Relaxed structures from a DFT study of H2S adsorbed on bare C54-TiSi2(001)

They can include metastable forms and reference structures, such as a clean host or a free molecule. Learned potentials proposed many of the starting structures, and made any amorphous part.

A slab (2 H, 1 S, 64 Si and 32 Ti atoms), relaxed in vdW-DF2 with the first 48 atoms held:
99
Lattice="12.8861 0 0 -1.8106 12.8293 0 0 0 23.621" pbc="T T F"
Si 5.096 0.261 5.135
Ti 2.303 0.802 5.135
Si 12.396 1.342 5.135
Si 9.702 1.865 5.135
Ti 6.909 2.405 5.135
Si 4.116 2.946 5.135
Si 1.421 3.468 5.135
Ti 11.515 4.009 5.135
Si 8.722 4.55 5.135
Si 6.028 5.072 5.135
Ti 3.235 5.613 5.135
Si 0.442 6.154 5.135
Si 10.634 6.676 5.135
Ti 7.841 7.217 5.135
Si 5.048 7.757 5.135
Si 2.354 8.28 5.135
Ti -0.44 8.82 5.135
Si 9.654 9.361 5.135
Si 6.959 9.883 5.135
Ti 4.166 10.424 5.135
Si 1.373 10.964 5.135
Si -1.321 11.486 5.135
Ti 8.773 12.027 5.135
Si 5.979 12.568 5.135
Ti 0 0 7.319
Si 10.093 0.541 7.319
Si 7.399 1.063 7.319
Ti 4.606 1.604 7.319
Si 1.813 2.144 7.319
Si 12.005 2.666 7.319
Ti 9.212 3.207 7.319
Si 6.419 3.749 7.319
Si 3.725 4.27 7.319
Ti 0.931 4.811 7.319
Si 11.025 5.352 7.319
Si 8.331 5.873 7.319
Ti 5.538 6.415 7.319
Si 2.745 6.956 7.319
Si 0.05 7.478 7.319
Ti 10.144 8.019 7.319
Si 7.35 8.559 7.319
Si 4.656 9.081 7.319
Ti 1.864 9.622 7.319
Si -0.929 10.163 7.319
Si 9.262 10.685 7.319
Ti 6.469 11.226 7.319
Si 3.677 11.766 7.319
Si 0.982 12.288 7.319
Si 3.604 0.518 9.472
Si 0.996 1.059 9.539
Si 8.191 2.119 9.49
Si 5.646 2.707 9.531
Ti 2.807 3.182 9.5
Si -0.012 3.807 9.495
Si 10.209 4.223 9.5
Si 4.635 5.373 9.536
Si 1.912 5.789 9.488
Si 9.339 6.922 9.475
Si 6.373 7.506 9.458
Ti 3.678 8.037 9.54
Si 1.003 8.497 9.457
Si 10.937 9.121 9.485
Si 5.519 10.214 9.459
Si 10.045 11.811 9.487
Si 7.41 12.241 9.527
Ti 6.39 0.021 9.558
Ti 11.044 1.616 9.565
Ti 7.397 4.777 9.589
Ti -0.89 6.444 9.589
Ti 8.274 9.624 9.598
Si 2.732 10.627 9.573
Ti 0 11.239 9.558
Si 7.806 7.079 11.368
Si -0.412 8.93 11.368
Si 4.507 1.711 11.482
Ti 8.819 0.856 11.605
Ti 0.429 2.435 11.586
Si 2.414 4.611 11.617
Ti 9.836 5.584 11.598
Ti 1.548 7.169 11.616
Ti 5.888 8.828 11.603
Ti 10.494 10.498 11.603
Ti 2.276 12.045 11.642
Si 11.801 0.184 11.694
Si 10.517 3.045 11.728
Ti 5.234 4.195 11.741
Si -0.067 4.979 11.735
Si 4.36 6.618 11.67
Si 4.803 11.132 11.65
Si -0.406 12.769 11.743
Si 8.085 3.436 11.824
Si 2.926 9.457 11.77
Si 7.401 11.097 11.798
Si 6.369 0.48 12.474
Si 8.439 9.125 12.538
Si 11.893 6.938 12.622
H 4.444 2.79 12.694
S 6.878 4.241 13.764
H 6.586 3.064 14.371

A slab (2 H, 1 S, 64 Si and 32 Ti atoms), relaxed in optB88-vdW with the first 48 atoms held:
99
Lattice="12.6778 0 0 -1.7814 12.6219 0 0 0 23.2392" pbc="T T F"
Si 5.014 0.257 5.052
Ti 2.265 0.789 5.052
Si 12.195 1.321 5.052
Si 9.545 1.835 5.052
Ti 6.797 2.366 5.052
Si 4.05 2.899 5.052
Si 1.398 3.412 5.052
Ti 11.329 3.945 5.052
Si 8.581 4.476 5.052
Si 5.93 4.99 5.052
Ti 3.183 5.522 5.052
Si 0.434 6.054 5.052
Si 10.462 6.568 5.052
Ti 7.714 7.1 5.052
Si 4.966 7.632 5.052
Si 2.316 8.146 5.052
Ti -0.433 8.677 5.052
Si 9.498 9.21 5.052
Si 6.847 9.723 5.052
Ti 4.099 10.256 5.052
Si 1.351 10.787 5.052
Si -1.299 11.3 5.052
Ti 8.631 11.833 5.052
Si 5.883 12.365 5.052
Ti 0 0 7.201
Si 9.93 0.532 7.201
Si 7.279 1.046 7.201
Ti 4.532 1.578 7.201
Si 1.783 2.11 7.201
Si 11.811 2.623 7.201
Ti 9.063 3.156 7.201
Si 6.315 3.688 7.201
Si 3.665 4.201 7.201
Ti 0.916 4.733 7.201
Si 10.847 5.265 7.201
Si 8.196 5.779 7.201
Ti 5.448 6.311 7.201
Si 2.701 6.843 7.201
Si 0.049 7.357 7.201
Ti 9.98 7.889 7.201
Si 7.231 8.421 7.201
Si 4.581 8.934 7.201
Ti 1.834 9.466 7.201
Si -0.914 9.999 7.201
Si 9.113 10.512 7.201
Ti 6.364 11.045 7.201
Si 3.617 11.576 7.201
Si 0.966 12.089 7.201
Si 3.6 0.532 9.327
Si 8.132 2.087 9.343
Si 1.848 5.762 9.347
Ti 11.77 6.324 9.329
Si 6.357 7.378 9.341
Si 0.904 8.409 9.345
Ti 8.172 9.473 9.33
Si 2.757 10.52 9.348
Ti 4.568 12.605 9.319
Si 0.913 1.077 9.364
Ti 2.717 3.154 9.413
Si -0.041 3.757 9.367
Si 9.97 4.228 9.369
Si 4.528 5.243 9.366
Si 9.03 6.896 9.384
Ti 3.635 7.899 9.411
Si 10.924 8.891 9.382
Si 5.426 10.035 9.368
Si 9.984 11.548 9.352
Si 7.313 12.04 9.373
Ti 10.866 1.59 9.461
Si 5.5 2.564 9.451
Ti 7.255 4.709 9.478
Ti 0.021 11.055 9.45
Ti 2.247 11.87 11.443
Si 11.382 0.017 11.511
Ti 8.652 0.76 11.46
Ti 0.349 2.421 11.452
Si 10.278 3.104 11.538
Si 2.099 4.551 11.462
Ti 9.478 5.597 11.485
Si 6.746 6.267 11.456
Si 4.166 6.438 11.486
Ti 1.447 7.101 11.476
Ti 5.835 8.705 11.482
Si 3.12 9.383 11.502
Si 0.563 9.541 11.491
Ti 10.51 10.208 11.479
Si 5.035 11.331 11.532
Si -0.532 12.606 11.545
Si 5.977 1.038 11.612
Si 3.374 1.823 11.556
Si 7.732 3.222 11.63
Ti 4.974 3.985 11.594
Si -0.48 5.121 11.585
Si 11.398 7.497 11.595
Si 8.599 8.303 11.583
Si 7.707 10.671 11.585
H 3.867 2.816 12.744
S 6.611 3.946 13.583
H 6.43 2.703 14.114

A slab (2 H, 1 S, 64 Si and 32 Ti atoms), relaxed in RPBE with the first 48 atoms held:
99
Lattice="12.7079 0 0 -1.7856 12.6519 0 0 0 23.2944" pbc="T T F"
Si 5.026 0.257 5.064
Ti 2.271 0.791 5.064
Si 12.225 1.324 5.064
Si 9.568 1.839 5.064
Ti 6.813 2.372 5.064
Si 4.059 2.906 5.064
Si 1.402 3.42 5.064
Ti 11.355 3.954 5.064
Si 8.602 4.487 5.064
Si 5.944 5.002 5.064
Ti 3.19 5.535 5.064
Si 0.435 6.069 5.064
Si 10.486 6.583 5.064
Ti 7.733 7.117 5.064
Si 4.978 7.65 5.064
Si 2.321 8.165 5.064
Ti -0.433 8.698 5.064
Si 9.52 9.232 5.064
Si 6.863 9.746 5.064
Ti 4.109 10.28 5.064
Si 1.354 10.813 5.064
Si -1.302 11.327 5.064
Ti 8.651 11.861 5.064
Si 5.896 12.395 5.064
Ti 0 0 7.218
Si 9.954 0.534 7.218
Si 7.296 1.048 7.218
Ti 4.542 1.582 7.218
Si 1.788 2.115 7.218
Si 11.839 2.629 7.218
Ti 9.085 3.163 7.218
Si 6.33 3.697 7.218
Si 3.673 4.211 7.218
Ti 0.919 4.744 7.218
Si 10.872 5.278 7.218
Si 8.216 5.792 7.218
Ti 5.461 6.326 7.218
Si 2.707 6.86 7.218
Si 0.05 7.374 7.218
Ti 10.003 7.908 7.218
Si 7.249 8.441 7.218
Si 4.592 8.955 7.218
Ti 1.838 9.489 7.218
Si -0.917 10.023 7.218
Si 9.134 10.537 7.218
Ti 6.38 11.071 7.218
Si 3.626 11.604 7.218
Si 0.968 12.118 7.218
Ti 4.577 12.638 9.345
Si 3.606 0.532 9.363
Si 0.918 1.08 9.387
Si 8.15 2.094 9.376
Ti 2.722 3.161 9.436
Si -0.042 3.76 9.4
Si 9.999 4.242 9.391
Si 4.535 5.258 9.398
Si 1.854 5.785 9.374
Ti 11.798 6.341 9.357
Si 9.044 6.907 9.411
Si 6.378 7.401 9.369
Ti 3.644 7.917 9.422
Si 0.901 8.428 9.374
Si 10.953 8.921 9.41
Ti 8.192 9.495 9.36
Si 5.435 10.053 9.402
Si 2.769 10.545 9.377
Si 10.001 11.574 9.377
Si 7.334 12.073 9.404
Ti 10.891 1.594 9.478
Si 5.511 2.576 9.466
Ti 7.273 4.721 9.5
Ti 0.023 11.079 9.465
Si 11.412 0.039 11.53
Ti 8.667 0.761 11.512
Ti 0.363 2.418 11.502
Si 2.116 4.567 11.488
Ti 9.499 5.602 11.537
Si 6.742 6.267 11.485
Si 4.152 6.471 11.513
Ti 1.423 7.113 11.531
Ti 5.865 8.726 11.541
Si 3.146 9.382 11.526
Si 0.567 9.578 11.518
Ti 10.527 10.245 11.533
Ti 2.271 11.892 11.497
Si 5.964 1.114 11.603
Si 3.355 1.821 11.586
Si 10.294 3.101 11.554
Ti 4.975 3.981 11.647
Si -0.492 5.1 11.591
Si 11.381 7.563 11.593
Si 8.651 8.278 11.587
Si 7.724 10.718 11.598
Si 5.047 11.375 11.556
Si -0.515 12.618 11.561
Si 7.716 3.225 11.662
H 3.824 2.811 12.802
S 6.643 3.966 13.654
H 6.472 2.726 14.194

A slab (64 Si and 32 Ti atoms), relaxed in optB88-vdW with the first 48 atoms held:
96
Lattice="12.6778 0 0 -1.7814 12.6219 0 0 0 23.2392" pbc="T T F"
Si 5.014 0.257 5.052
Ti 2.265 0.789 5.052
Si 12.195 1.321 5.052
Si 9.545 1.835 5.052
Ti 6.797 2.366 5.052
Si 4.05 2.899 5.052
Si 1.398 3.412 5.052
Ti 11.329 3.945 5.052
Si 8.581 4.476 5.052
Si 5.93 4.99 5.052
Ti 3.183 5.522 5.052
Si 0.434 6.054 5.052
Si 10.462 6.568 5.052
Ti 7.714 7.1 5.052
Si 4.966 7.632 5.052
Si 2.316 8.146 5.052
Ti -0.433 8.677 5.052
Si 9.498 9.21 5.052
Si 6.847 9.723 5.052
Ti 4.099 10.256 5.052
Si 1.351 10.787 5.052
Si -1.299 11.3 5.052
Ti 8.631 11.833 5.052
Si 5.883 12.365 5.052
Ti 0 0 7.201
Si 9.93 0.532 7.201
Si 7.279 1.046 7.201
Ti 4.532 1.578 7.201
Si 1.783 2.11 7.201
Si 11.811 2.623 7.201
Ti 9.063 3.156 7.201
Si 6.315 3.688 7.201
Si 3.665 4.201 7.201
Ti 0.916 4.733 7.201
Si 10.847 5.265 7.201
Si 8.196 5.779 7.201
Ti 5.448 6.311 7.201
Si 2.701 6.843 7.201
Si 0.049 7.357 7.201
Ti 9.98 7.889 7.201
Si 7.231 8.421 7.201
Si 4.581 8.934 7.201
Ti 1.834 9.466 7.201
Si -0.914 9.999 7.201
Si 9.113 10.512 7.201
Ti 6.364 11.045 7.201
Si 3.617 11.576 7.201
Si 0.966 12.089 7.201
Ti 2.726 3.158 9.336
Ti 11.786 6.308 9.336
Ti 8.174 9.47 9.336
Ti 4.556 12.619 9.336
Si 3.586 0.588 9.387
Si 0.907 1.073 9.353
Si 8.155 2.084 9.353
Si 5.478 2.567 9.387
Si -0.034 3.746 9.37
Si 9.97 4.236 9.358
Ti 7.256 4.733 9.434
Si 4.54 5.23 9.358
Si 1.87 5.719 9.371
Si 9.035 6.9 9.386
Si 6.354 7.384 9.353
Si 0.928 8.393 9.352
Si 10.925 8.878 9.387
Si 5.414 10.058 9.37
Si 2.742 10.547 9.359
Ti 0.026 11.044 9.436
Si 9.989 11.542 9.359
Si 7.316 12.031 9.369
Ti 10.871 1.578 9.453
Ti 3.641 7.888 9.454
Si 11.453 0.034 11.517
Ti 8.718 0.748 11.464
Ti 0.347 2.409 11.465
Si 10.289 3.123 11.516
Si 7.752 3.176 11.51
Ti 5.062 3.884 11.482
Ti 9.45 5.585 11.48
Si 4.227 6.346 11.516
Si 6.763 6.292 11.509
Ti 1.488 7.057 11.465
Ti 5.793 8.72 11.465
Si 3.057 9.432 11.516
Si 0.52 9.484 11.508
Ti 10.51 10.192 11.481
Ti 2.22 11.895 11.482
Si -0.468 12.603 11.509
Si 5.966 1.125 11.628
Si 3.097 2.038 11.634
Si 2.255 4.375 11.577
Si -0.421 5.089 11.577
Si 11.418 7.428 11.634
Si 8.544 8.343 11.63
Si 7.703 10.685 11.578
Si 5.027 11.406 11.579
